Relaxed structures: PdAuIn2

In PdAuIn2, every Pd atom was replaced by Ag or Pt. Each began in the structure of PdAuIn2, and the atoms and the lattice relaxed within its symmetry.

PdAuIn2 (P-3m1), relaxed in vdW-DF-cx (VASP):
{"group": "P-3m1", "cell": {"a": 4.21, "c": 5.466}, "sites": [["Au", "1b", 0, 0, 0.5], ["In", "2d", "1/3", "2/3", 0.234], ["Pd", "1a", 0, 0, 0]]}

PdAuIn2 (P-3m1), relaxed in OFR2 (VASP):
{"group": "P-3m1", "cell": {"a": 4.202, "c": 5.453}, "sites": [["Au", "1b", 0, 0, 0.5], ["In", "2d", "1/3", "2/3", 0.2341], ["Pd", "1a", 0, 0, 0]]}

PdAuIn2 (P-3m1), relaxed in rSCAN (VASP):
{"group": "P-3m1", "cell": {"a": 4.236, "c": 5.493}, "sites": [["Au", "1b", 0, 0, 0.5], ["In", "2d", "1/3", "2/3", 0.2339], ["Pd", "1a", 0, 0, 0]]}

PdAuIn2 (P-3m1), relaxed in HSE06 (our DFT code):
{"group": "P-3m1", "cell": {"a": 4.239, "c": 5.489}, "sites": [["Au", "1b", 0, 0, 0.5], ["In", "2d", "1/3", "2/3", 0.2328], ["Pd", "1a", 0, 0, 0]]}

AgAuIn2 (P-3m1), unstable to distortion according to a learned potential, relaxed in PBEsol (our DFT code):
{"group": "P-3m1", "cell": {"a": 4.264, "c": 5.599}, "sites": [["Ag", "1a", 0, 0, 0], ["Au", "1b", 0, 0, 0.5], ["In", "2d", "1/3", "2/3", 0.2562]]}

AgAuIn2 (P-3m1), unstable to distortion according to a learned potential, relaxed in vdW-DF-cx (VASP):
{"group": "P-3m1", "cell": {"a": 4.269, "c": 5.631}, "sites": [["Ag", "1a", 0, 0, 0], ["Au", "1b", 0, 0, 0.5], ["In", "2d", "1/3", "2/3", 0.2555]]}

AgAuIn2 (P-3m1), unstable to distortion according to a learned potential, relaxed in OFR2 (VASP):
{"group": "P-3m1", "cell": {"a": 4.264, "c": 5.614}, "sites": [["Ag", "1a", 0, 0, 0], ["Au", "1b", 0, 0, 0.5], ["In", "2d", "1/3", "2/3", 0.2569]]}

AgAuIn2 (P-3m1), unstable to distortion according to a learned potential, relaxed in rSCAN (VASP):
{"group": "P-3m1", "cell": {"a": 4.302, "c": 5.665}, "sites": [["Ag", "1a", 0, 0, 0], ["Au", "1b", 0, 0, 0.5], ["In", "2d", "1/3", "2/3", 0.2582]]}

AgAuIn2 (P-3m1), unstable to distortion according to a learned potential, relaxed in HSE06 (our DFT code):
{"group": "P-3m1", "cell": {"a": 4.29, "c": 5.741}, "sites": [["Ag", "1a", 0, 0, 0], ["Au", "1b", 0, 0, 0.5], ["In", "2d", "1/3", "2/3", 0.2576]]}

PtAuIn2 (P-3m1), relaxed in PBEsol (our DFT code):
{"group": "P-3m1", "cell": {"a": 4.223, "c": 5.431}, "sites": [["Au", "1b", 0, 0, 0.5], ["In", "2d", "1/3", "2/3", 0.2309], ["Pt", "1a", 0, 0, 0]]}

PtAuIn2 (P-3m1), relaxed in vdW-DF-cx (VASP):
{"group": "P-3m1", "cell": {"a": 4.231, "c": 5.453}, "sites": [["Au", "1b", 0, 0, 0.5], ["In", "2d", "1/3", "2/3", 0.2314], ["Pt", "1a", 0, 0, 0]]}

PtAuIn2 (P-3m1), relaxed in OFR2 (VASP):
{"group": "P-3m1", "cell": {"a": 4.224, "c": 5.438}, "sites": [["Au", "1b", 0, 0, 0.5], ["In", "2d", "1/3", "2/3", 0.2311], ["Pt", "1a", 0, 0, 0]]}

PtAuIn2 (P-3m1), relaxed in rSCAN (VASP):
{"group": "P-3m1", "cell": {"a": 4.255, "c": 5.475}, "sites": [["Au", "1b", 0, 0, 0.5], ["In", "2d", "1/3", "2/3", 0.2286], ["Pt", "1a", 0, 0, 0]]}

PtAuIn2 (P-3m1), relaxed in HSE06 (our DFT code):
{"group": "P-3m1", "cell": {"a": 4.255, "c": 5.467}, "sites": [["Au", "1b", 0, 0, 0.5], ["In", "2d", "1/3", "2/3", 0.2272], ["Pt", "1a", 0, 0, 0]]}

AgAuIn2 (P-3m1), held on the lattice of PdAuIn2, relaxed in r2SCAN (our DFT code):
{"group": "P-3m1", "cell": {"a": 4.228, "c": 5.49}, "sites": [["Ag", "1a", 0, 0, 0], ["Au", "1b", 0, 0, 0.5], ["In", "2d", "1/3", "2/3", 0.2549]]}

AgAuIn2 (P-3m1), held on the lattice of PdAuIn2, relaxed in PBEsol (our DFT code):
{"group": "P-3m1", "cell": {"a": 4.2, "c": 5.448}, "sites": [["Ag", "1a", 0, 0, 0], ["Au", "1b", 0, 0, 0.5], ["In", "2d", "1/3", "2/3", 0.2535]]}

AgAuIn2 (P-3m1), held on the lattice of PdAuIn2, relaxed in vdW-DF-cx (VASP):
{"group": "P-3m1", "cell": {"a": 4.21, "c": 5.466}, "sites": [["Ag", "1a", 0, 0, 0], ["Au", "1b", 0, 0, 0.5], ["In", "2d", "1/3", "2/3", 0.2529]]}

AgAuIn2 (P-3m1), held on the lattice of PdAuIn2, relaxed in OFR2 (VASP):
{"group": "P-3m1", "cell": {"a": 4.202, "c": 5.453}, "sites": [["Ag", "1a", 0, 0, 0], ["Au", "1b", 0, 0, 0.5], ["In", "2d", "1/3", "2/3", 0.2536]]}

AgAuIn2 (P-3m1), held on the lattice of PdAuIn2, relaxed in rSCAN (VASP):
{"group": "P-3m1", "cell": {"a": 4.236, "c": 5.492}, "sites": [["Ag", "1a", 0, 0, 0], ["Au", "1b", 0, 0, 0.5], ["In", "2d", "1/3", "2/3", 0.2544]]}

AgAuIn2 (P-3m1), held on the lattice of PdAuIn2, relaxed in HSE06 (our DFT code):
{"group": "P-3m1", "cell": {"a": 4.239, "c": 5.491}, "sites": [["Ag", "1a", 0, 0, 0], ["Au", "1b", 0, 0, 0.5], ["In", "2d", "1/3", "2/3", 0.2555]]}
